Relaxed surfaces of Sb3Au3Ra2Ba4 (P-3m1)

Miller indices refer to the conventional cell with roughly a = 5.9 Å, c = 14.4 Å. A slab's termination, or an adsorbate's site, needn't be the most stable one. Unless it was free, the lattice is the bulk crystal's, which may come from another functional.

A (0001) slab (6 Au, 8 Ba, 4 Ra and 6 Sb atoms), relaxed in r2SCAN+rVV10 with the first 10 atoms held:
24
Lattice="5.8435 0 0 0 10.1213 0 0 0 30.2613" pbc="T T F"
Au 2.922 1.687 12.608
Au 0 6.748 12.608
Ra 0 0 13.883
Ra 2.922 5.061 13.883
Sb 0 3.374 15.108
Sb 2.922 8.434 15.108
Ba 2.922 1.687 16.266
Ba 0 6.748 16.266
Au 0 0 17.455
Au 2.922 5.061 17.455
Au 2.922 8.389 8.324
Ba 0 6.925 9.035
Ba 2.922 1.492 9.141
Sb 2.922 4.956 10.136
Sb 0 0.072 10.294
Ba 2.922 8.37 11.537
Ba 0 3.415 11.573
Ba 0 3.433 18.628
Ba 2.922 8.396 18.554
Sb 2.922 1.622 19.773
Sb 0 6.841 19.933
Ra 0 0.161 21.075
Ra 2.922 4.917 21.176
Au 0 3.409 21.925

A (01-11) slab (18 Au, 24 Ba, 12 Ra and 18 Sb atoms), relaxed in r2SCAN+rVV10:
72
Lattice="5.8435 0 0 0 30.416 0 0 0 30.2807" pbc="T T F"
Au 2.922 1.645 8.33
Au 2.922 11.872 8.331
Au 2.922 22.06 8.31
Ra 0 3.242 8.966
Ra 2.922 18.752 9.028
Ba 0 13.311 9.131
Ba 0 23.467 9.061
Ba 2.922 8.655 9.202
Ba 2.922 28.917 9.275
Sb 2.922 25.402 10.148
Sb 2.922 5.214 10.167
Sb 2.922 15.299 10.237
Sb 0 20.202 10.333
Sb 0 10.03 10.391
Sb 0 30.386 10.429
Ba 2.922 21.997 11.542
Ba 2.922 1.786 11.581
Ba 0 6.715 11.621
Ra 2.922 11.87 11.626
Ba 0 16.87 11.625
Ra 0 26.973 11.598
Au 0 3.349 12.629
Au 0 23.618 12.614
Au 2.922 8.457 12.703
Au 0 13.569 12.673
Au 2.922 18.526 12.665
Au 2.922 28.783 12.716
Ra 2.922 5.108 13.892
Ba 0 10.111 13.947
Ba 2.922 15.213 13.949
Ra 0 20.27 13.913
Ba 2.922 25.355 13.869
Ba 0 30.378 13.963
Sb 2.922 1.684 15.14
Sb 0 6.804 15.14
Sb 0 16.892 15.14
Sb 2.922 22.017 15.091
Sb 0 26.98 15.141
Sb 2.922 11.767 15.189
Ba 0 3.406 16.317
Ba 2.922 18.571 16.332
Ba 0 23.673 16.334
Ba 2.922 8.429 16.412
Ra 0 13.514 16.367
Ra 2.922 28.676 16.388
Au 2.922 5.001 17.565
Au 2.922 15.258 17.616
Au 0 20.216 17.608
Au 2.922 25.327 17.578
Au 0 0.019 17.652
Au 0 10.166 17.666
Ba 2.922 1.582 18.7
Ra 0 6.811 18.683
Ba 2.922 11.787 18.739
Ba 0 16.914 18.656
Ra 2.922 21.914 18.655
Ba 0 27.069 18.66
Sb 0 3.398 19.851
Sb 0 13.582 19.948
Sb 0 23.754 19.89
Sb 2.922 18.485 20.044
Sb 2.922 8.382 20.132
Sb 2.922 28.57 20.114
Ba 2.922 4.867 21.006
Ba 0 20.473 21.15
Ba 2.922 25.129 21.079
Ba 0 10.317 21.22
Ra 0 0.126 21.315
Ra 2.922 15.032 21.253
Au 2.922 21.912 21.949
Au 2.922 1.723 21.95
Au 2.922 11.724 21.97

A (0001) slab (3 Au, 4 Ba, 2 Ra and 3 Sb atoms), relaxed in r2SCAN+rVV10 with the first 4 atoms held:
12
Lattice="5.8435 0 0 -2.9218 5.0606 0 0 0 28.9864" pbc="T T F"
Au 2.922 1.687 12.608
Ra 0 0 13.883
Sb 0 3.374 15.108
Ba 2.922 1.687 16.266
Au 0 3.374 8.304
Ba 2.922 1.687 8.838
Sb 0 0 10.328
Ba 0 3.374 11.458
Au 0 0 17.596
Ba 0 3.374 18.509
Sb 2.922 1.687 20.025
Ra 0 0 21.005

A (11-20) slab (12 Au, 16 Ba, 8 Ra and 12 Sb atoms), relaxed in r2SCAN+rVV10:
48
Lattice="10.1213 0 0 0 14.3413 0 0 0 24.6853" pbc="T T F"
Ra 5.065 3.595 7.884
Sb 8.456 4.8 7.929
Sb 1.665 9.541 7.929
Ra 5.056 10.746 7.884
Sb 5.061 0 8.02
Ba 1.648 6.024 8.006
Ba 8.473 8.317 8.006
Ba 8.402 1.221 8.06
Ba 1.72 13.12 8.06
Au 1.655 2.34 8.229
Au 8.467 12.001 8.229
Au 5.061 7.171 8.261
Au 6.716 2.352 10.76
Sb 3.384 4.831 10.802
Au 0 7.171 10.792
Sb 6.737 9.511 10.802
Au 3.405 11.989 10.76
Sb 0 0 10.873
Ba 3.374 1.223 10.905
Ra 10.104 3.613 10.914
Ba 6.769 5.948 10.891
Ba 3.352 8.393 10.891
Ra 0.017 10.728 10.914
Ba 6.747 13.118 10.905
Sb 5.061 0 13.812
Ba 8.435 1.223 13.78
Ra 5.044 3.613 13.772
Ba 1.709 5.948 13.795
Ba 8.412 8.393 13.795
Ra 5.078 10.728 13.772
Ba 1.687 13.118 13.78
Au 1.656 2.352 13.926
Sb 8.445 4.831 13.884
Au 5.061 7.171 13.893
Sb 1.677 9.511 13.884
Au 8.466 11.989 13.926
Au 0 7.171 16.424
Au 6.715 2.34 16.456
Au 3.406 12.001 16.456
Ba 3.341 1.221 16.625
Ba 6.78 13.12 16.625
Sb 0 0 16.666
Ba 6.709 6.024 16.679
Ba 3.412 8.317 16.679
Ra 0.005 3.595 16.801
Sb 3.395 4.8 16.756
Sb 6.726 9.541 16.756
Ra 10.117 10.746 16.801

A (01-13) slab (18 Au, 24 Ba, 12 Ra and 18 Sb atoms), relaxed in r2SCAN+rVV10:
72
Lattice="11.6871 0 0 -2.9218 20.8846 0 0 0 26.3454" pbc="T T F"
Au 0 5.139 8.297
Ba 2.79 6.84 8.311
Ba 8.899 6.839 8.306
Sb 5.848 8.704 8.515
Sb 0 8.932 8.585
Ra 2.974 10.952 8.717
Ra 8.715 10.955 8.739
Au 0.007 13.047 9.334
Au 5.841 13.063 9.343
Ba 2.9 15.188 9.495
Ba 8.783 15.179 9.482
Sb -0.017 17.234 9.707
Sb 5.857 17.204 9.694
Ba 2.926 19.16 10.104
Ba 8.759 19.196 10.084
Ra 0.004 2.553 10.361
Au 2.932 0.284 10.549
Au 8.758 0.286 10.544
Ra 5.844 2.442 10.505
Sb 3 4.532 10.814
Sb 8.688 4.539 10.823
Ba 0.003 6.581 11.254
Ba 5.841 6.638 11.321
Au 2.908 8.629 11.307
Au 8.782 8.615 11.303
Ba -0.001 10.621 11.714
Ba 5.846 10.588 11.695
Sb 2.935 12.62 11.894
Sb 8.752 12.64 11.925
Ra -0.001 14.723 12.308
Ra 5.841 14.735 12.321
Au 2.918 16.865 12.56
Au 8.767 16.85 12.569
Ba -0.02 18.81 12.943
Ba 5.865 18.807 12.94
Sb 0 0 13.173
Sb 5.844 0 13.173
Ba 2.9 2.077 13.405
Ba 8.785 2.075 13.402
Au -0.002 4.034 13.777
Au 5.847 4.02 13.785
Ra 2.924 6.15 14.024
Ra 8.766 6.162 14.038
Sb 0.014 8.244 14.421
Sb 5.83 8.265 14.451
Ba 8.766 10.264 14.632
Ba 2.92 10.296 14.65
Au -0.016 12.27 15.042
Au 5.857 12.256 15.038
Ba 2.925 14.246 15.024
Ba 8.762 14.303 15.091
Sb 0.078 16.346 15.523
Sb 5.765 16.353 15.532
Ra 2.922 18.442 15.84
Au 0.007 20.599 15.802
Au 5.834 20.6 15.796
Ra 8.761 18.331 15.984
Ba 5.84 1.724 16.242
Ba 0.006 1.689 16.261
Sb 8.782 3.65 16.639
Sb 2.908 3.681 16.651
Ba -0.018 5.705 16.863
Ba 5.865 5.697 16.85
Au 2.925 7.821 17.003
Au 8.759 7.838 17.011
Ra 0.05 9.929 17.606
Ra 5.791 9.932 17.628
Sb 8.765 11.952 17.76
Sb 2.917 12.18 17.83
Ba -0.134 14.046 18.039
Ba 5.975 14.044 18.034
Au 8.765 15.746 18.048

A (01-12) slab (9 Au, 12 Ba, 6 Ra and 9 Sb atoms), relaxed in r2SCAN+rVV10 with the first 14 atoms held:
36
Lattice="5.8435 0 0 0 17.5532 0 0 0 28.3122" pbc="T T F"
Ba 0 6.833 12.083
Ba 2.922 15.592 12.095
Sb 0 0 12.776
Au 2.922 8.777 12.776
Ba 2.922 1.961 13.456
Ba 0 10.721 13.468
Au 0 3.844 14.192
Sb 2.922 12.639 14.179
Ra 2.922 5.859 14.835
Ra 0 14.613 14.851
Sb 0 7.832 15.507
Au 2.922 16.627 15.494
Ba 0 0.957 16.229
Ba 2.922 9.751 16.218
Ba 0 12.677 8.119
Sb 2.922 14.51 8.587
Au 0 6.047 8.937
Ba 2.922 7.58 9.277
Ba 0 16.474 9.413
Sb 0 9.709 9.872
Au 2.922 0.795 10.231
Ra 0 3.042 10.503
Ra 2.922 11.622 10.813
Au 0 13.701 11.318
Sb 2.922 4.876 11.407
Sb 2.922 2.903 16.859
Au 0 11.662 16.991
Ba 2.922 13.751 17.468
Ba 0 4.724 17.588
Au 2.922 6.911 18.092
Sb 0 15.614 18.435
Ra 0 8.816 18.989
Ra 2.922 0.246 19.159
Au 0 1.94 19.346
Sb 2.922 10.94 19.695
Ba 0 12.706 20.194

A (01-14) slab (12 Au, 16 Ba, 8 Ra and 12 Sb atoms), relaxed in r2SCAN+rVV10:
48
Lattice="5.8435 0 0 0 24.808 0 0 0 24.8043" pbc="T T F"
Ra 0 6.213 7.934
Ra 0 18.597 7.915
Sb 2.922 20.695 7.948
Sb 2.922 4.099 8.003
Sb 2.922 12.445 8.047
Ba 0 2.114 8.052
Ba 0 10.419 8.145
Ba 0 14.433 8.12
Ba 0 22.7 8.056
Au 2.922 0.043 8.253
Au 2.922 8.331 8.255
Au 2.922 16.463 8.307
Sb 0 0.026 10.85
Au 0 4.16 10.76
Au 0 20.621 10.779
Ba 2.922 2.097 10.922
Ba 2.922 6.184 10.914
Sb 0 8.229 10.928
Au 0 12.451 10.853
Sb 0 16.574 10.909
Ba 2.922 18.63 10.906
Ra 2.922 22.725 10.922
Ra 2.922 10.343 11.011
Ba 2.922 14.476 11.006
Ra 0 2.077 13.793
Ba 0 22.752 13.798
Sb 2.922 4.191 13.877
Ba 0 6.236 13.89
Ba 0 10.323 13.882
Ra 0 14.503 13.883
Ba 0 18.598 13.898
Sb 2.922 20.654 13.896
Au 2.922 8.26 14.044
Sb 2.922 12.394 13.954
Au 2.922 16.607 14.026
Au 2.922 24.777 13.951
Au 0 4.089 16.549
Au 0 20.765 16.498
Au 0 12.377 16.551
Ba 2.922 2.001 16.659
Ba 2.922 14.528 16.749
Ba 2.922 22.795 16.684
Sb 0 8.321 16.802
Ba 2.922 10.306 16.752
Sb 0 24.783 16.757
Ra 2.922 6.207 16.87
Sb 0 16.533 16.856
Ra 2.922 18.631 16.889
